Tetragonal LaLiF4 from first principles

LaLiF4 was built from LaAgF4 (P4/mmm; itself a constructed crystal) by replacing Ag by Li.

We optimised the atoms and lattice with plane-wave PBEsol in VASP, keeping the symmetry. For comparison we relaxed it with the hybrid HSE06 (VASP), the machine-learned potential PET-MAD-S 1.6 and r2SCAN (VASP).

Computing times, on virtual CPUs of a shared Intel Xeon server
Method | k-points | One run
PBEsol (VASP) | 6×6×4 | 44 s on 1 CPU
r2SCAN (VASP) | 6×6×4 | 2.7 min on 1 CPU
DD-r2SCANH (VASP) | 4×4×3 | 1.7 min on 6 CPUs
HSE06 (VASP) | 4×4×3 | 81 s on 12 CPUs
RPA@r2SCAN (VASP) | n/a | 39 min on 8 CPUs
PET-MAD-S 1.6 | n/a | under 1 s on 1 CPU
One run is the wall time to compute the 6-atom cell from scratch, at fixed geometry with those k-points, plus any analysis of its bands, orbitals and charges, which differs between methods. One run of DD-r2SCANH (VASP) leaves out the run for its permittivity. Semilocal runs correct the energies, forces and stresses of HSE06 (VASP) for a coarse k-mesh, and a single run's time leaves them out. The RPA's time for a cell covers about twenty starts of its program, on the primitive cell and several k-meshes, which count as one run.

A machine-learned potential finds that this structure, once disturbed, distorts and gains at least 96 meV per atom. The HSE06 k-mesh is coarse, which can put its gap about 0.05 eV off.

The crystal is tetragonal, P4/mmm (No. 123), with a = 3.937 Å, c = 5.365 Å. Its sites are F 4i (0, 1/2, 0.247); Li 1a (0, 0, 0); La 1d (1/2, 1/2, 1/2). Li has 8 F at 2.37 Å; La has 8 F at 2.39 Å.

Property | PBEsol | HSE06 | PET-MAD-S 1.6 | r2SCAN
Band gap (eV) | 6.82 | 8.95 | n/a | 7.47
Formation energy (eV/atom) | −3.669 | −3.822 | −3.923 | −3.945
Volume per atom (Å³) | 13.86 | 14.30 | 14.00 | 14.03
Harmonic-mean electron mass (m_e) | n/a | 0.782 | n/a | n/a
Long-wavelength refractive index | 1.56 | n/a | n/a | n/a
Highest TO phonon at Γ (cm⁻¹) | 393 | n/a | 403 | n/a

In PBEsol the gap is nearly direct; the valence edge is mainly F p; the conduction edge is mainly La f. The hybrid DD-r2SCANH in the program VASP disagrees on the band gap, giving 11.76 eV.

At 0 K, PBEsol finds it unstable against strain. The RPA's numerical error is about 5 meV per atom in a crystal with a clear gap and 15 in one without, or at times three times that, so it doesn't resolve smaller differences. In RPA@r2SCAN (VASP), at the PBEsol geometry and so with some strain energy, this crystal's formation energy from the elements is −3.792 eV/atom.